Relaxed structures from a DFT study of Ge on Al's site next to interstitial H in AlN (P63mc)

They can include metastable forms and reference structures, such as a clean host or a free molecule. Learned potentials proposed many of the starting structures, and made any amorphous part.

A periodic cell (Al79GeHN80, charge +2), relaxed in r2SCAN:
161
Lattice="-12.4284 0 0 6.2142 -5.3816 9.9578 -1.5535 13.4541 0" pbc="T T T"
Al -6.216 1.793 0.004
Al -7.768 4.489 0.014
Al -4.66 4.487 0.013
Al -1.553 4.486 -0.001
Al -9.32 7.174 0.006
Al -6.215 7.177 0.013
Al -3.108 7.171 0.003
Al -7.766 9.867 0.001
Al -4.666 9.867 0
H -12.473 12.562 1.109
N -7.782 -0.897 1.89
N -4.656 -0.891 1.892
N -1.528 -0.908 1.891
N -9.333 1.784 1.894
N -6.219 1.788 1.9
N -3.099 1.783 1.896
N 0.008 1.789 1.893
N -10.878 4.484 1.896
N -7.769 4.487 1.915
N -4.658 4.486 1.914
N -1.551 4.484 1.896
N -9.32 7.175 1.91
N -6.213 7.177 1.92
N -3.105 7.178 1.908
N -0.004 7.189 1.893
N -10.877 9.879 1.888
N -7.765 9.871 1.908
N -4.662 9.87 1.908
N -1.551 9.897 1.89
N -10.894 -0.903 2.118
Al -7.77 0.899 2.493
Al -4.662 0.902 2.49
Al -1.549 0.927 2.499
Al -9.325 3.593 2.485
Al -6.214 3.583 2.486
Al -3.101 3.586 2.485
Al -0.002 3.598 2.488
Al -10.878 6.277 2.482
Al -7.766 6.28 2.504
Al -4.664 6.277 2.502
Al -1.548 6.274 2.483
Al -9.318 8.967 2.479
Al -6.22 8.966 2.501
Al -3.13 8.955 2.487
Al 0.026 8.961 2.495
Al -10.808 11.623 2.548
Al -7.765 11.669 2.48
Al -4.69 11.654 2.49
Al -10.877 0.981 2.557
Ge -1.609 11.631 2.553
N -9.32 -1.793 4.417
N -6.217 -1.78 4.377
N -3.101 -1.781 4.377
N -0.01 -1.796 4.408
N -7.774 0.898 4.39
N -4.658 0.898 4.387
N -1.546 0.895 4.388
N 1.55 0.904 4.423
N -9.33 3.582 4.383
N -6.215 3.579 4.383
N -3.098 3.582 4.381
N 0 3.584 4.388
N -7.762 6.284 4.429
N -4.665 6.283 4.425
N -1.547 6.277 4.379
N 1.547 6.276 4.38
N -9.332 8.978 4.377
N -6.213 8.969 4.423
N -3.097 8.979 4.375
N -0.002 8.977 4.386
Al -7.761 -0.886 4.995
Al -4.665 -0.89 4.978
Al -1.583 -0.873 5.013
Al 1.577 -0.878 5.02
Al -9.315 1.801 4.999
Al -6.214 1.788 4.977
Al -3.107 1.795 4.98
Al -0.006 1.805 5.006
Al -7.771 4.462 4.956
Al -4.656 4.461 4.954
Al -1.551 4.484 4.976
Al 1.55 4.484 4.977
Al -9.342 7.185 4.954
Al -6.213 7.178 5.001
Al -3.087 7.179 4.956
Al 0.001 7.171 4.974
Al -1.55 9.835 5.011
Al -7.786 9.884 4.954
Al -4.646 9.882 4.961
Al 1.552 9.864 4.998
N -6.241 -3.56 6.848
N -3.073 7.191 6.849
N -3.078 -3.559 6.851
N 0.004 -3.578 6.886
N 3.102 -3.583 6.887
N -7.774 -0.889 6.886
N -4.657 -0.9 6.877
N -1.543 -0.891 6.889
N 1.546 -0.898 6.894
N -6.214 1.785 6.878
N -3.1 1.783 6.878
N -0.002 1.797 6.895
N 3.102 1.787 6.891
N -7.776 4.449 6.855
N -4.65 4.447 6.85
N -1.553 4.486 6.879
N 1.553 4.486 6.881
N -9.353 7.19 6.853
N 0 7.184 6.874
N -6.211 7.178 7.024
Al -7.871 6.219 7.366
Al -4.549 6.214 7.374
Al -6.215 9.1 7.377
Al -6.223 -1.772 7.47
Al -3.099 -1.773 7.478
Al 0.001 -1.79 7.497
Al 3.106 -1.79 7.482
Al -7.769 0.9 7.477
Al -4.658 0.896 7.469
Al -1.549 0.903 7.488
Al 1.548 0.9 7.486
Al -6.211 3.572 7.453
Al -3.092 3.567 7.468
Al -0.001 3.59 7.477
Al 3.092 3.571 7.47
Al -1.536 6.278 7.466
Al 1.535 6.278 7.463
Al -3.1 8.977 7.467
Al 0.002 8.972 7.478
Al 3.098 8.981 7.459
Al -6.205 7.18 9.088
N -4.661 -4.453 9.295
N -7.788 6.269 9.293
N -4.632 6.264 9.293
N -1.559 -4.485 9.362
N 1.552 -4.482 9.37
N 4.666 -4.486 9.362
N -6.214 -1.795 9.366
N -3.105 -1.794 9.373
N -0.002 -1.792 9.386
N 3.106 -1.792 9.376
N -4.659 0.899 9.37
N -1.552 0.898 9.383
N 1.552 0.899 9.383
N 4.661 0.901 9.375
N -6.214 3.595 9.358
N -3.107 3.588 9.371
N 0.001 3.59 9.377
N 3.109 3.592 9.377
N -1.555 6.281 9.368
N 1.557 6.282 9.37
Al -6.213 -3.585 9.947
Al -6.213 1.794 9.95
Al -4.66 4.486 9.942
Al 4.666 4.488 9.909
Al -3.109 7.18 9.946
Al 3.112 7.18 9.91
Al -3.106 -3.589 9.951
Al 3.105 -3.585 9.954
Al -4.662 -0.895 9.956
Al -0.003 7.181 9.952

A periodic cell (Al79GeHN80), relaxed in r2SCAN:
161
Lattice="-12.4284 0 0 6.2142 -5.3816 9.9578 -1.5535 13.4541 0" pbc="T T T"
Al -12.446 1.696 0.034
Al -6.21 1.797 0.004
Al -10.883 4.465 0.003
Al -7.766 4.494 -0.001
Al -4.663 4.489 0.002
Al -1.546 4.462 0.005
Al -12.427 7.158 0.003
Al -6.214 7.186 0
Al -3.107 7.164 0
Al -10.895 9.871 0.006
Al -7.77 9.873 0.001
Al -4.65 9.883 0.002
Al -9.331 12.571 0.006
Al -6.2 12.56 -0.001
Al -3.033 12.621 0.032
Ge -12.576 12.642 0.051
H 0.01 -0.006 0.608
N -7.764 -0.896 1.901
N -4.664 -0.896 1.9
N -1.576 -0.913 1.949
N -9.323 1.789 1.897
N -6.215 1.793 1.904
N -3.106 1.793 1.902
N -10.873 4.487 1.903
N -7.768 4.482 1.9
N -4.66 4.484 1.902
N -1.556 4.488 1.908
N -9.322 7.175 1.897
N -6.215 7.174 1.9
N -3.106 7.175 1.899
N -0.002 7.174 1.902
N -10.875 9.862 1.902
N -7.769 9.867 1.9
N -4.661 9.863 1.903
N -1.551 9.869 1.895
N -10.84 -0.917 1.952
N 0.002 1.823 1.952
Al -10.878 0.919 2.524
Al -7.766 0.896 2.495
Al -4.658 0.896 2.492
Al -1.553 0.898 2.511
Al -9.325 3.588 2.488
Al -6.212 3.587 2.488
Al -3.106 3.587 2.493
Al -0.001 3.605 2.506
Al -10.875 6.278 2.488
Al -7.769 6.276 2.483
Al -4.659 6.277 2.486
Al -1.556 6.279 2.494
Al -9.319 8.965 2.484
Al -6.214 8.969 2.483
Al -3.108 8.967 2.487
Al -0.001 8.966 2.492
Al -10.84 11.641 2.51
Al -7.764 11.663 2.487
Al -4.675 11.655 2.498
Al -1.574 11.651 2.521
N -9.317 -1.793 4.398
N -6.216 -1.791 4.385
N -3.115 -1.792 4.397
N 0.003 -1.795 4.406
N -7.769 0.895 4.394
N -4.661 0.895 4.394
N -1.556 0.902 4.408
N 1.555 0.895 4.408
N -9.327 3.582 4.387
N -6.211 3.584 4.387
N -3.109 3.589 4.397
N -0.001 3.599 4.408
N -7.77 6.274 4.382
N -4.659 6.278 4.385
N -1.556 6.282 4.396
N 1.551 6.279 4.386
N -9.324 8.97 4.381
N -6.213 8.971 4.383
N -3.103 8.968 4.386
N -0.003 8.967 4.388
Al -7.763 -0.899 4.99
Al -4.666 -0.899 4.987
Al -1.559 -0.895 4.984
Al 1.557 -0.899 4.994
Al -9.318 1.793 4.989
Al -6.213 1.791 4.981
Al -3.111 1.796 4.988
Al -0.003 1.802 4.987
Al -7.769 4.474 4.962
Al -4.662 4.487 4.981
Al -1.556 4.489 4.988
Al 1.555 4.49 4.987
Al -9.325 7.176 4.967
Al -6.215 7.174 4.958
Al -3.11 7.176 4.982
Al 0.001 7.174 4.985
Al -7.77 9.869 4.966
Al -4.656 9.869 4.966
Al -1.553 9.862 4.987
Al 1.549 9.865 4.974
N -6.214 -3.591 6.86
N -3.091 -3.58 6.856
N 0 -3.588 6.882
N 3.094 -3.582 6.86
N -7.764 -0.904 6.888
N -4.665 -0.903 6.887
N -1.553 -0.892 6.883
N 1.553 -0.896 6.887
N -6.214 1.788 6.88
N -3.113 1.798 6.889
N 0.001 1.8 6.887
N 3.109 1.788 6.886
N -7.769 4.464 6.854
N -4.667 4.493 6.887
N -1.558 4.488 6.888
N 1.558 4.491 6.887
N -9.32 7.175 6.86
N -6.219 7.177 6.853
N -3.116 7.175 6.888
N 0.002 7.174 6.887
Al -7.768 6.26 7.406
Al -6.2 8.977 7.407
Al 3.094 8.977 7.443
Al -6.214 -1.811 7.488
Al -3.105 -1.792 7.464
Al -0.001 -1.793 7.472
Al 3.106 -1.796 7.473
Al -7.766 0.889 7.475
Al -4.663 0.891 7.474
Al -1.554 0.903 7.471
Al 1.551 0.898 7.473
Al -6.217 3.58 7.465
Al -3.112 3.594 7.473
Al 0.001 3.596 7.473
Al 3.107 3.583 7.467
Al -4.681 6.29 7.469
Al -1.556 6.282 7.474
Al 1.566 6.287 7.486
Al -3.106 8.973 7.468
Al 0 8.971 7.471
N -4.584 -4.45 9.291
N 4.595 -4.447 9.307
N -7.759 6.192 9.291
N -1.542 -4.48 9.368
N 1.543 -4.481 9.369
N -6.211 -1.84 9.387
N -3.1 -1.787 9.366
N -0.002 -1.79 9.372
N 3.098 -1.784 9.371
N -4.661 0.884 9.373
N -1.555 0.908 9.371
N 1.549 0.9 9.372
N 4.663 0.883 9.373
N -6.21 3.568 9.367
N -3.119 3.603 9.373
N 0.002 3.601 9.373
N 3.105 3.576 9.367
N -4.723 6.315 9.392
N -1.563 6.286 9.373
N 1.589 6.299 9.385
Al -3.071 -3.569 9.954
Al 3.09 -3.578 9.952
Al -3.114 1.797 9.955
Al 4.663 4.441 9.953

A periodic cell (Al79GeHN80, charge -2), relaxed in r2SCAN:
161
Lattice="-12.4284 0 0 6.2142 -5.3816 9.9578 -1.5535 13.4541 0" pbc="T T T"
Al -12.427 1.765 0.012
Al -1.554 4.477 0.002
Al -12.426 7.149 0.024
Al -3.104 7.177 0.001
Al -10.888 9.872 0.034
Al -4.634 9.879 0.007
Al -9.295 12.563 0.03
Al -6.195 12.553 0.002
Al -3.084 12.542 0.083
Al -1.529 9.812 0.16
Al -12.374 12.558 0.16
N -1.509 11.63 0.272
N -7.735 -0.891 1.932
N -4.667 -0.897 1.908
N -9.305 1.805 1.896
N -6.211 1.791 1.891
N -3.115 1.809 1.899
N 0.003 1.789 1.919
N -10.877 4.466 1.876
N -7.766 4.486 1.878
N -4.665 4.48 1.877
N -1.554 4.482 1.902
N 0.002 7.14 1.916
N -9.33 7.175 1.882
N -6.216 7.179 1.881
N -3.121 7.152 1.898
N -10.881 9.867 1.928
N -7.763 9.873 1.885
N -4.649 9.867 1.91
N -1.648 -0.841 2.008
N -10.756 -0.829 2.056
N -1.554 9.721 2.057
Al -1.544 11.65 2.281
Al -10.852 0.931 2.546
Al -7.761 0.902 2.503
Al -4.659 0.898 2.493
Al -1.569 0.916 2.527
Al -9.321 3.589 2.467
Al -6.212 3.584 2.468
Al -3.112 3.592 2.483
Al -0.002 3.585 2.492
Al -10.879 6.253 2.47
Al -7.773 6.283 2.461
Al -4.669 6.266 2.472
Al -1.562 6.275 2.507
Al -9.317 8.978 2.471
Al -6.213 8.979 2.47
Al -7.756 11.661 2.505
Al -4.679 11.662 2.532
Al -3.129 8.927 2.551
Al 0.023 8.923 2.552
Al -10.831 11.66 2.552
N 0 -1.801 4.346
N -6.21 3.591 4.35
N 1.525 6.25 4.34
N -7.787 6.287 4.34
N -9.311 9.001 4.34
N -9.296 -1.802 4.441
N -6.21 -1.786 4.405
N -3.127 -1.803 4.427
N -7.765 0.911 4.406
N -4.666 0.905 4.4
N -1.556 0.918 4.424
N 1.555 0.927 4.435
N -9.339 3.584 4.35
N -3.106 3.587 4.378
N -0.007 3.593 4.393
N -4.672 6.265 4.354
N -1.573 6.279 4.406
N -3.141 8.944 4.441
N 0.024 8.947 4.442
N -6.224 8.988 4.353
Al -1.538 -0.909 4.941
Al 1.541 -0.906 4.941
Al -7.781 4.488 4.916
Al -9.365 7.196 4.917
Al -6.228 7.186 4.918
Al -1.558 9.868 4.945
Al -7.76 -0.886 5.002
Al -4.665 -0.89 4.999
Al -9.316 1.813 5
Al -6.216 1.822 5.005
Al -3.113 1.801 4.992
Al -0.003 1.808 5
Al -4.665 4.483 4.967
Al -1.561 4.486 4.986
Al 1.556 4.488 4.974
Al -3.142 7.153 5.023
Al 0.003 7.156 5.009
Al -7.773 9.863 4.977
Al -4.682 9.857 5.005
Al 1.572 9.852 5.016
N -7.802 4.387 6.749
N 2.846 7.324 6.692
N -4.621 4.457 6.841
N -6.156 7.255 6.753
N -6.229 -3.583 6.881
N -3.123 -3.581 6.901
N -0.017 -3.596 6.87
N 3.086 -3.545 6.908
N -7.763 -0.874 6.898
N -4.67 -0.887 6.896
N -1.554 -0.897 6.866
N 1.541 -0.887 6.867
N -6.21 1.833 6.903
N -3.109 1.789 6.89
N -0.005 1.805 6.896
N 3.102 1.799 6.896
N -1.555 4.476 6.888
N 1.548 4.491 6.878
N -3.157 7.143 6.916
N -0.061 7.16 6.901
Al -0.004 -1.802 7.444
Al -6.223 -1.798 7.475
Al -3.107 -1.79 7.458
Al 3.098 -1.77 7.464
Al -7.757 0.926 7.479
Al -4.675 0.914 7.476
Al -1.555 0.892 7.457
Al 1.551 0.899 7.458
Al -3.109 3.585 7.469
Al 0.005 3.601 7.474
Al 3.109 3.606 7.469
Al -6.225 3.696 7.519
Al -4.769 6.231 7.524
Al -1.594 6.273 7.484
Al 1.546 6.307 7.455
Al -3.124 8.947 7.464
Al -6.234 8.961 7.472
Al -0.009 8.965 7.455
Al 3.079 8.955 7.459
Ge -7.697 6.235 7.607
H -6.315 5.438 8.202
N -4.658 -4.513 9.385
N -1.546 -4.485 9.373
N 1.556 -4.488 9.368
N 4.667 -4.507 9.377
N -6.217 -1.813 9.375
N -3.104 -1.801 9.36
N 0.001 -1.796 9.354
N 3.108 -1.793 9.369
N -4.659 0.881 9.373
N -1.554 0.897 9.36
N 1.555 0.898 9.361
N 4.66 0.887 9.379
N -6.211 3.539 9.439
N -3.111 3.591 9.374
N 0.013 3.597 9.374
N 3.133 3.594 9.38
N -4.62 6.298 9.446
N -1.541 6.278 9.382
N 1.578 6.284 9.372
Al 0.005 -3.591 9.949
Al -4.661 -0.914 9.944
Al -1.552 -0.901 9.94
Al 1.554 -0.899 9.942
Al -3.112 1.794 9.946
Al 0.003 1.798 9.942
Al -3.104 -3.599 9.954
Al 3.115 -3.597 9.951
Al -1.55 4.489 9.953
